Relaxed structures: I41/amd YPO4(110) on Fm-3m LaP(100)

3 cells of YPO4(110) on 5 of LaP(100), with [001] along [001]; the film is strained by +3.9% and +0.5% in the plane and −3.1% along its normal. The learned potential PET-MAD placed the film on the substrate, for up to three pairs of terminations. DFT then relaxed up to 6 Å on each side of the interface, with the rest of the substrate held and the rest of the film rigid, and the same atoms of each slab alone.

The interface (40 La, 96 O, 64 P and 24 Y atoms), relaxed in r2SCAN+rVV10:
224
Lattice="4.2778 4.2778 0 -12.8334 8.5556 0 0 0 56" pbc="T T F"
P -0.001 0.009 7.127
P -4.279 4.287 7.127
P -0.001 4.287 7.127
P -8.557 8.565 7.127
P -4.279 8.565 7.127
La -2.137 2.151 7.178
La 2.141 2.151 7.178
La -6.414 6.429 7.178
La -2.137 6.429 7.178
La -6.414 10.707 7.178
La 0.003 0.008 10.122
P -2.145 2.144 10.089
P 2.133 2.144 10.089
La -4.275 4.286 10.122
La 0.003 4.286 10.122
P -6.423 6.421 10.089
P -2.145 6.421 10.089
La -8.553 8.564 10.122
La -4.275 8.564 10.122
P -6.423 10.699 10.089
P 0 0 13.102
La -2.139 2.139 13.102
La 2.139 2.139 13.102
P -4.278 4.278 13.102
P 0 4.278 13.102
La -6.417 6.417 13.102
La -2.139 6.417 13.102
P -8.556 8.556 13.102
P -4.278 8.556 13.102
La -6.417 10.694 13.102
La 0 0 16.127
P -2.139 2.139 16.127
P 2.139 2.139 16.127
La -4.278 4.278 16.127
La 0 4.278 16.127
P -6.417 6.417 16.127
P -2.139 6.417 16.127
La -8.556 8.556 16.127
La -4.278 8.556 16.127
P -6.417 10.694 16.127
P 0 0 19.152
La -2.139 2.139 19.152
La 2.139 2.139 19.152
P -4.278 4.278 19.152
P 0 4.278 19.152
La -6.417 6.417 19.152
La -2.139 6.417 19.152
P -8.556 8.556 19.152
P -4.278 8.556 19.152
La -6.417 10.694 19.152
La 0 0 22.176
P -2.139 2.139 22.176
P 2.139 2.139 22.176
La -4.278 4.278 22.176
La 0 4.278 22.176
P -6.417 6.417 22.176
P -2.139 6.417 22.176
La -8.556 8.556 22.176
La -4.278 8.556 22.176
P -6.417 10.694 22.176
P 0.093 4.328 25.136
La -2.137 6.417 25.132
La -2.058 2.188 25.18
P -4.274 4.276 25.162
La -6.486 6.357 25.186
P -8.595 8.501 25.247
P -4.366 8.501 25.158
P 0.043 0.041 25.266
La -10.648 10.717 25.266
La -6.465 10.663 25.265
La -4.259 4.269 28.044
P -2.122 6.405 27.992
La 0.119 4.482 28.093
La -4.384 8.34 28.132
P -1.951 2.457 28.222
P -6.58 6.083 28.25
La 0.047 0.147 28.332
P 2.262 2.288 28.34
La -8.605 8.402 28.28
P -6.548 10.519 28.361
O -0.17 5.121 30.476
O -3.886 7.671 30.482
O -9.295 8.615 30.646
O -11.907 8.451 30.666
O 2.351 5.399 30.945
O -6.387 7.384 30.977
Y -1.295 3.317 31.474
Y -7.03 5.19 31.468
P 0.945 5.434 31.5
P -4.98 7.339 31.523
P -10.595 8.53 31.463
Y -8.434 10.655 31.46
O -3.437 2.611 32.108
O -4.872 5.874 32.105
O -10.656 7.219 32.298
O -10.507 9.832 32.307
O 0.66 4.302 32.523
O -4.684 8.459 32.556
O -2.12 5.085 32.84
O -1.918 7.681 32.835
O 3.613 3.624 33.008
O -7.659 9.145 33.006
O -0.502 1.939 33.055
O -7.826 6.554 33.057
Y -4.16 4.244 33.731
P -2.021 6.385 33.689
P -0.584 0.627 33.86
Y 1.547 2.778 33.89
P -7.742 7.866 33.862
Y -5.593 9.994 33.892
O -3.306 6.317 34.555
O -0.737 6.453 34.558
O 2.423 4.843 34.726
O -9.038 7.794 34.694
O -6.474 7.929 34.729
O -12.124 9.257 34.695
O -2.586 3.454 35.309
O -5.738 5.037 35.308
O -9.721 10.577 35.343
O -7.157 10.748 35.344
O -0.012 3.605 35.363
O -4.035 9.166 35.365
P -1.309 3.533 36.185
P -7.013 4.958 36.185
Y 0.827 5.673 36.186
Y -4.876 7.099 36.186
Y -10.58 8.524 36.186
P -8.439 10.662 36.185
O -1.383 2.247 37.031
O -1.238 4.819 37.031
O -6.942 6.245 37.031
O -2.809 7.95 37.031
O -8.513 9.376 37.031
O -8.368 11.948 37.031
O 1.469 1.536 37.689
O -4.235 2.962 37.689
O 1.615 4.107 37.688
O -4.089 5.533 37.688
O -9.792 6.959 37.688
O -5.661 8.666 37.689
Y -0.596 0.683 38.535
P 1.541 2.822 38.535
P -4.163 4.248 38.535
Y -2.022 6.386 38.535
Y -7.726 7.812 38.535
P -5.589 9.952 38.535
O 0.253 2.751 39.378
O 2.826 2.893 39.381
O -5.451 4.177 39.378
O -2.877 4.319 39.381
O -8.581 5.745 39.381
O -6.877 9.881 39.378
O -2.162 1.466 40.04
O -0.457 5.6 40.038
O -6.16 7.026 40.038
O -3.588 7.17 40.04
O -11.864 8.452 40.038
O -9.291 8.596 40.04
Y -1.312 3.534 40.885
Y -7.015 4.96 40.885
P 0.829 5.671 40.884
P -4.874 7.097 40.884
P -10.578 8.523 40.884
Y -8.441 10.663 40.885
O -3.377 2.68 41.73
O 0.756 4.386 41.73
O -4.948 5.812 41.73
O -10.651 7.237 41.73
O -4.803 8.384 41.73
O -10.506 9.81 41.73
O -0.524 1.968 42.387
O 3.608 3.675 42.388
O -2.096 5.101 42.388
O -7.8 6.527 42.388
O -1.95 7.672 42.387
O -7.653 9.098 42.387
P -0.598 0.683 43.234
Y 1.543 2.821 43.234
Y -4.161 4.247 43.234
P -2.024 6.387 43.234
P -7.728 7.813 43.234
Y -5.587 9.951 43.234
O 0.683 0.763 44.088
O 2.397 4.88 44.087
O -3.307 6.306 44.087
O -0.743 6.467 44.088
O -9.01 7.732 44.087
O -6.446 7.893 44.088
O -2.592 3.449 44.732
O -0.028 3.619 44.732
O -5.732 5.044 44.732
O -4.018 9.153 44.732
O -9.721 10.579 44.732
O -7.158 10.748 44.732
P -1.31 3.534 45.579
P -7.014 4.959 45.579
Y 0.827 5.673 45.605
Y -4.877 7.099 45.605
Y -10.581 8.525 45.605
P -8.44 10.663 45.579
O -1.369 2.241 46.422
O -1.253 4.826 46.422
O -6.956 6.252 46.422
O -2.795 7.945 46.422
O -8.499 9.371 46.422
O -8.382 11.956 46.422
O -4.137 2.939 47.163
O 1.514 4.13 47.165
O -4.19 5.556 47.165
O -9.894 6.982 47.165
O -5.563 8.643 47.163
O -11.267 10.069 47.163
Y -0.598 0.682 47.841
Y -2.024 6.385 47.841
Y -7.727 7.811 47.841
P 1.54 2.821 48.06
P -4.164 4.247 48.06
P -5.59 9.951 48.06
O 0.262 2.56 48.857
O 2.819 3.08 48.856
O -5.442 3.986 48.857
O -2.885 4.506 48.856
O -8.588 5.932 48.856
O -6.868 9.689 48.857

The strained slab of I41/amd YPO4(110) alone (96 O, 24 P and 24 Y atoms), relaxed in r2SCAN+rVV10:
144
Lattice="4.2778 4.2778 0 -12.8334 8.5556 0 0 0 32" pbc="T T F"
O -2.164 1.647 6.869
O -0.44 5.401 6.867
O -6.144 6.827 6.868
O -3.59 7.351 6.869
O -11.848 8.253 6.868
O -9.294 8.776 6.868
P 0.836 5.663 7.668
P -4.868 7.089 7.668
P -10.571 8.515 7.668
Y -1.302 3.524 7.858
Y -7.006 4.95 7.858
Y -8.432 10.654 7.858
O -3.47 2.696 8.559
O 0.864 4.353 8.56
O -4.839 5.779 8.56
O -10.543 7.205 8.56
O -4.896 8.399 8.559
O -10.6 9.825 8.559
O -0.531 1.966 9.289
O 3.629 3.658 9.289
O -2.074 5.084 9.289
O -7.778 6.51 9.289
O -1.957 7.669 9.289
O -7.66 9.095 9.289
P -0.59 0.673 10.134
Y 1.55 2.811 10.112
Y -4.154 4.237 10.112
P -2.016 6.376 10.134
P -7.719 7.802 10.134
Y -5.58 9.941 10.112
O 0.692 0.757 10.981
O 2.406 4.866 10.981
O -3.297 6.291 10.982
O -0.734 6.46 10.981
O -9.001 7.718 10.982
O -6.437 7.886 10.981
O -2.584 3.441 11.621
O -0.018 3.606 11.622
O -5.722 5.032 11.622
O -4.01 9.145 11.621
O -9.714 10.571 11.621
O -7.148 10.736 11.622
P -1.301 3.523 12.476
P -7.005 4.949 12.476
Y 0.835 5.663 12.476
Y -4.868 7.09 12.476
Y -10.572 8.515 12.476
P -8.431 10.653 12.476
O -1.375 2.238 13.322
O -1.23 4.81 13.322
O -6.934 6.236 13.322
O -2.801 7.941 13.322
O -8.505 9.367 13.322
O -8.359 11.939 13.322
O 1.477 1.527 13.98
O -4.227 2.953 13.98
O 1.623 4.098 13.979
O -4.081 5.524 13.979
O -9.784 6.95 13.979
O -5.653 8.656 13.98
Y -0.588 0.673 14.826
P 1.549 2.813 14.826
P -4.155 4.239 14.826
Y -2.014 6.377 14.826
Y -7.718 7.803 14.826
P -5.581 9.943 14.826
O 0.261 2.742 15.668
O 2.834 2.884 15.672
O -5.443 4.168 15.668
O -2.869 4.31 15.672
O -8.573 5.736 15.672
O -6.869 9.872 15.668
O -2.154 1.457 16.33
O -0.449 5.591 16.329
O -6.152 7.016 16.329
O -3.58 7.161 16.33
O -11.856 8.443 16.329
O -9.283 8.587 16.33
Y -1.303 3.525 17.175
Y -7.007 4.951 17.175
P 0.838 5.662 17.175
P -4.866 7.088 17.175
P -10.57 8.514 17.175
Y -8.433 10.654 17.175
O -3.369 2.671 18.02
O 0.764 4.377 18.021
O -4.94 5.803 18.021
O -10.643 7.228 18.021
O -4.795 8.375 18.02
O -10.498 9.8 18.02
O -0.516 1.959 18.678
O 3.616 3.666 18.679
O -2.088 5.092 18.679
O -7.791 6.518 18.679
O -1.942 7.663 18.678
O -7.645 9.089 18.678
P -0.59 0.674 19.525
Y 1.551 2.812 19.525
Y -4.153 4.238 19.525
P -2.016 6.378 19.525
P -7.72 7.804 19.525
Y -5.579 9.942 19.525
O 0.691 0.754 20.379
O 2.405 4.871 20.377
O -3.298 6.297 20.377
O -0.734 6.458 20.379
O -9.002 7.723 20.377
O -6.438 7.884 20.379
O -2.584 3.44 21.023
O -0.02 3.609 21.023
O -5.724 5.035 21.023
O -4.009 9.144 21.023
O -9.713 10.57 21.023
O -7.15 10.739 21.023
P -1.302 3.524 21.87
P -7.006 4.95 21.87
Y 0.835 5.664 21.896
Y -4.869 7.09 21.896
Y -10.572 8.516 21.896
P -8.432 10.654 21.87
O -1.361 2.232 22.713
O -1.244 4.817 22.713
O -6.948 6.243 22.713
O -2.787 7.936 22.713
O -8.491 9.362 22.713
O -8.374 11.946 22.713
O -4.129 2.93 23.453
O 1.522 4.121 23.456
O -4.182 5.547 23.456
O -9.886 6.973 23.456
O -5.555 8.634 23.453
O -11.259 10.06 23.453
Y -0.59 0.673 24.132
Y -2.016 6.376 24.132
Y -7.719 7.802 24.132
P 1.548 2.812 24.351
P -4.156 4.238 24.351
P -5.582 9.942 24.351
O 0.27 2.55 25.148
O 2.827 3.071 25.147
O -5.434 3.976 25.148
O -2.876 4.497 25.147
O -8.58 5.923 25.147
O -6.86 9.68 25.148
